Relaxed surfaces of ThZrN2 (R-3m)

Miller indices refer to the conventional cell with roughly a = 3.5 Å, c = 16.7 Å. A slab's termination, or an adsorbate's site, needn't be the most stable one. Unless it was free, the lattice is the bulk crystal's, which may come from another functional.

A (0001) slab (12 N, 6 Th and 6 Zr atoms), relaxed in r2SCAN:
24
Lattice="3.3649 0 0 0 5.8282 0 0 0 33.1549" pbc="T T F"
Th 0 0.267 8.094
N 1.682 4.998 9.415
N 0 1.839 9.571
Zr 0 3.883 10.653
Zr 1.682 1.017 10.871
N 1.682 2.962 11.909
N 0 5.779 11.956
Th 1.682 4.85 13.644
Th 0 1.947 13.672
N 0 3.881 15.344
N 1.682 0.971 15.35
Zr 0 0 16.577
Zr 1.682 2.914 16.577
N 0 1.947 17.811
N 1.682 4.857 17.805
Th 1.682 0.978 19.511
Th 0 3.881 19.483
N 0 0.05 21.199
N 1.682 2.866 21.246
Zr 1.682 4.811 22.284
Zr 0 1.945 22.502
N 0 3.989 23.584
N 1.682 0.83 23.74
Th 0 5.561 25.061

A (10-17) slab (28 N, 14 Th and 14 Zr atoms), relaxed in r2SCAN:
56
Lattice="6.7298 0 0 -1.6825 8.9665 0 0 0 28.9173" pbc="T T F"
Th 5.044 8.448 7.805
N -0.126 7.071 8.52
N 3.493 7.071 8.527
Zr 1.681 5.695 8.926
N 0.061 4.107 9.135
N 3.313 4.096 9.102
Zr 5.052 5.483 9.059
Th 1.683 2.312 9.595
Th 5.02 2.224 9.673
N -0.002 0.321 10.122
N 3.373 0.445 10.357
Zr 0.041 7.883 10.67
Zr 3.333 7.863 10.683
N 1.68 6.303 10.928
N 5.051 6.279 11.016
Th 0.008 4.418 11.676
Th 3.357 4.406 11.671
N 1.688 2.582 12.237
N 5.039 2.584 12.236
Zr 0.004 1.067 12.518
Zr 3.358 1.069 12.555
N -0.007 8.507 12.827
N 3.373 8.505 12.844
Th 1.681 6.642 13.522
Th 5.049 6.642 13.526
N 0.001 4.788 14.214
N 3.364 4.785 14.182
Zr 5.053 3.249 14.456
Zr 1.677 3.253 14.461
N -0.001 1.715 14.703
N 3.366 1.717 14.735
Th -0.002 8.827 15.392
Th 3.366 8.827 15.396
N 1.674 6.964 16.074
N 5.054 6.961 16.09
Zr -0.004 5.435 16.4
Zr 3.372 5.433 16.363
N 1.691 3.919 16.681
N 5.042 3.92 16.68
Th -0.008 2.085 17.241
Th 3.373 2.097 17.246
N 1.678 0.224 17.902
N 5.05 0.199 17.989
Zr 1.715 7.605 18.234
Zr 5.006 7.586 18.248
N 3.356 6.058 18.56
N 0.002 6.181 18.795
Th 1.71 4.279 19.244
Th 5.046 4.19 19.322
N -0.061 2.395 19.782
N 3.417 2.406 19.815
Zr 1.678 1.019 19.858
Zr 5.049 0.808 19.991
N -1.556 8.397 20.397
N 1.554 8.398 20.391
Th 0.003 7.021 21.112

A (10-17) slab (14 N, 7 Th and 7 Zr atoms), relaxed in r2SCAN with the first 10 atoms held:
28
Lattice="3.3649 0 0 -1.6825 8.9665 0 0 0 28.2642" pbc="T T F"
N 1.682 2.577 12.262
Zr 0 1.041 12.559
N 0 8.472 12.856
Th 1.682 6.63 13.509
N 0 4.787 14.162
Zr 1.682 3.251 14.459
N 0 1.715 14.755
Th 0 8.839 15.408
N 1.682 6.997 16.062
Zr 0 5.461 16.358
Th 1.682 8.691 7.854
N 0 7.107 8.469
Zr 1.683 5.584 8.989
N 0.001 4.121 9.114
Th 1.681 2.289 9.622
N 0 0.365 10.251
Zr 0 7.859 10.697
N 1.682 6.277 10.986
Th 0.001 4.382 11.666
N 1.682 3.954 16.796
Th 0 2.101 17.236
N 1.683 0.249 17.932
Zr 1.683 7.672 18.336
N 0.001 6.082 18.609
Th 1.682 4.397 19.263
N -0.001 2.704 19.711
Zr 1.683 0.887 19.959
N 1.683 8.673 20.226
